Relaxed structures from a DFT study of NiF adsorbed on Si-terminated NiSi2(111)

They can include metastable forms and reference structures, such as a clean host or a free molecule. Learned potentials proposed many of the starting structures, and made any amorphous part.

A slab (FNi37Si72), relaxed in rev-vdW-DF2 with the first 54 atoms held:
110
Lattice="11.5344 0 0 -5.7672 9.9891 0 0 0 27.5" pbc="T T F"
Si 0 2.22 6
Si 3.845 2.22 6
Si 7.69 2.22 6
Si -1.922 5.55 6
Si 1.922 5.55 6
Si 5.767 5.55 6
Si -3.845 8.879 6
Si 0 8.879 6
Si 3.845 8.879 6
Ni 1.922 1.11 6.785
Ni 5.767 1.11 6.785
Ni 9.612 1.11 6.785
Ni 0 4.44 6.785
Ni 3.845 4.44 6.785
Ni 7.69 4.44 6.785
Ni -1.922 7.769 6.785
Ni 1.922 7.769 6.785
Ni 5.767 7.769 6.785
Si 0 0 7.57
Si 3.845 0 7.57
Si 7.69 0 7.57
Si -1.922 3.33 7.57
Si 1.922 3.33 7.57
Si 5.767 3.33 7.57
Si -3.845 6.659 7.57
Si 0 6.659 7.57
Si 3.845 6.659 7.57
Si 1.922 1.11 9.139
Si 5.767 1.11 9.139
Si 9.612 1.11 9.139
Si 0 4.44 9.139
Si 3.845 4.44 9.139
Si 7.69 4.44 9.139
Si -1.922 7.769 9.139
Si 1.922 7.769 9.139
Si 5.767 7.769 9.139
Ni 0 0 9.924
Ni 3.845 0 9.924
Ni 7.69 0 9.924
Ni -1.922 3.33 9.924
Ni 1.922 3.33 9.924
Ni 5.767 3.33 9.924
Ni -3.845 6.659 9.924
Ni 0 6.659 9.924
Ni 3.845 6.659 9.924
Si 0 2.22 10.709
Si 3.845 2.22 10.709
Si 7.69 2.22 10.709
Si -1.922 5.55 10.709
Si 1.922 5.55 10.709
Si 5.767 5.55 10.709
Si -3.845 8.879 10.709
Si 0 8.879 10.709
Si 3.845 8.879 10.709
Si -1.885 3.308 12.277
Si 1.952 3.308 12.277
Si 5.801 3.315 12.274
Si -3.815 6.637 12.274
Si 0.032 6.629 12.265
Si 3.882 6.638 12.275
Si -5.734 9.974 12.277
Si -1.902 9.977 12.265
Si 1.964 9.976 12.265
Ni 0.032 8.861 13.011
Ni 0.037 2.198 13.096
Ni 3.88 2.199 13.065
Ni 7.728 2.197 13.066
Ni -1.884 5.527 13.066
Ni 1.954 5.529 13.064
Ni 5.802 5.529 13.069
Ni -3.809 8.859 13.065
Ni 3.879 8.862 13.064
Si 5.806 1.09 13.844
Si -1.886 7.746 13.844
Si 1.96 7.747 13.841
Si 1.965 1.085 13.886
Si 9.648 1.086 13.888
Si 0.039 4.421 13.888
Si 3.881 4.418 13.857
Si 7.728 4.417 13.857
Si 5.804 7.748 13.857
Si 0.057 8.846 15.294
Si 1.974 5.512 15.449
Si 3.903 8.852 15.449
Si 0.056 2.187 15.484
Si 3.897 2.183 15.45
Si 7.751 2.182 15.452
Si -1.859 5.515 15.452
Si 5.826 5.515 15.457
Si -3.787 8.852 15.45
Ni 5.823 1.073 16.134
Ni -1.863 7.739 16.133
Ni 1.98 7.736 16.13
Ni 1.98 1.077 16.206
Ni 9.668 1.075 16.21
Ni 0.058 4.408 16.21
Ni 3.901 4.405 16.16
Ni 7.75 4.405 16.159
Ni 5.825 7.738 16.16
Si -1.874 3.301 16.915
Si 1.989 3.302 16.915
Si 5.823 3.293 16.897
Si -3.785 6.629 16.898
Si 0.058 6.61 16.947
Si 3.898 6.628 16.892
Si -5.71 9.945 16.916
Si 1.994 9.964 16.948
Si -1.883 9.967 16.95
Ni 0.053 8.848 17.576
F 0.081 8.829 19.4

A slab (FNi37Si72), relaxed in rev-vdW-DF2 with the first 54 atoms held:
110
Lattice="11.5344 0 0 -5.7672 9.9891 0 0 0 27.5" pbc="T T F"
Si 0 2.22 6
Si 3.845 2.22 6
Si 7.69 2.22 6
Si -1.922 5.55 6
Si 1.922 5.55 6
Si 5.767 5.55 6
Si -3.845 8.879 6
Si 0 8.879 6
Si 3.845 8.879 6
Ni 1.922 1.11 6.785
Ni 5.767 1.11 6.785
Ni 9.612 1.11 6.785
Ni 0 4.44 6.785
Ni 3.845 4.44 6.785
Ni 7.69 4.44 6.785
Ni -1.922 7.769 6.785
Ni 1.922 7.769 6.785
Ni 5.767 7.769 6.785
Si 0 0 7.57
Si 3.845 0 7.57
Si 7.69 0 7.57
Si -1.922 3.33 7.57
Si 1.922 3.33 7.57
Si 5.767 3.33 7.57
Si -3.845 6.659 7.57
Si 0 6.659 7.57
Si 3.845 6.659 7.57
Si 1.922 1.11 9.139
Si 5.767 1.11 9.139
Si 9.612 1.11 9.139
Si 0 4.44 9.139
Si 3.845 4.44 9.139
Si 7.69 4.44 9.139
Si -1.922 7.769 9.139
Si 1.922 7.769 9.139
Si 5.767 7.769 9.139
Ni 0 0 9.924
Ni 3.845 0 9.924
Ni 7.69 0 9.924
Ni -1.922 3.33 9.924
Ni 1.922 3.33 9.924
Ni 5.767 3.33 9.924
Ni -3.845 6.659 9.924
Ni 0 6.659 9.924
Ni 3.845 6.659 9.924
Si 0 2.22 10.709
Si 3.845 2.22 10.709
Si 7.69 2.22 10.709
Si -1.922 5.55 10.709
Si 1.922 5.55 10.709
Si 5.767 5.55 10.709
Si -3.845 8.879 10.709
Si 0 8.879 10.709
Si 3.845 8.879 10.709
Si -1.881 3.306 12.272
Si 1.954 3.308 12.282
Si 5.789 3.307 12.272
Si 3.861 6.65 12.269
Si -3.814 6.652 12.272
Si 0.047 6.65 12.27
Si -5.733 9.972 12.282
Si -1.892 9.971 12.281
Si 1.954 9.953 12.27
Ni 7.723 2.166 13.025
Ni -1.859 5.548 13.024
Ni 5.769 5.548 13.027
Ni 0.034 2.2 13.075
Ni 3.88 2.2 13.076
Ni 1.957 5.523 13.085
Ni -3.81 8.858 13.076
Ni 0.029 8.862 13.087
Ni 3.885 8.862 13.085
Si 7.724 4.42 13.68
Si 1.959 1.089 13.879
Si 5.804 1.092 13.883
Si 9.649 1.092 13.879
Si 0.034 4.417 13.879
Si 3.883 4.417 13.883
Si -1.889 7.746 13.883
Si 1.959 7.748 13.873
Si 5.806 7.747 13.883
Si 7.743 2.167 15.396
Si -1.849 5.529 15.396
Si 5.802 5.529 15.398
Si 0.049 2.192 15.479
Si 3.905 2.191 15.478
Si 1.976 5.505 15.476
Si -3.789 8.841 15.479
Si 0.045 8.853 15.477
Si 3.91 8.855 15.476
Ni 7.742 4.409 15.866
Ni 1.977 1.078 16.175
Ni 5.83 1.102 16.206
Ni 9.659 1.103 16.203
Ni 0.03 4.403 16.202
Ni 3.924 4.402 16.206
Ni -1.884 7.718 16.206
Ni 1.978 7.737 16.173
Ni 5.84 7.719 16.206
Si 1.976 3.3 16.914
Si 0.046 6.624 16.908
Si 3.907 6.623 16.907
Si -5.715 9.957 16.915
Si -1.868 9.957 16.914
Si 1.976 9.967 16.908
Si 5.963 3.382 16.963
Si 9.521 3.383 16.96
Si 7.742 6.462 16.963
Ni 7.74 4.411 18.253
F 7.746 4.408 20.002
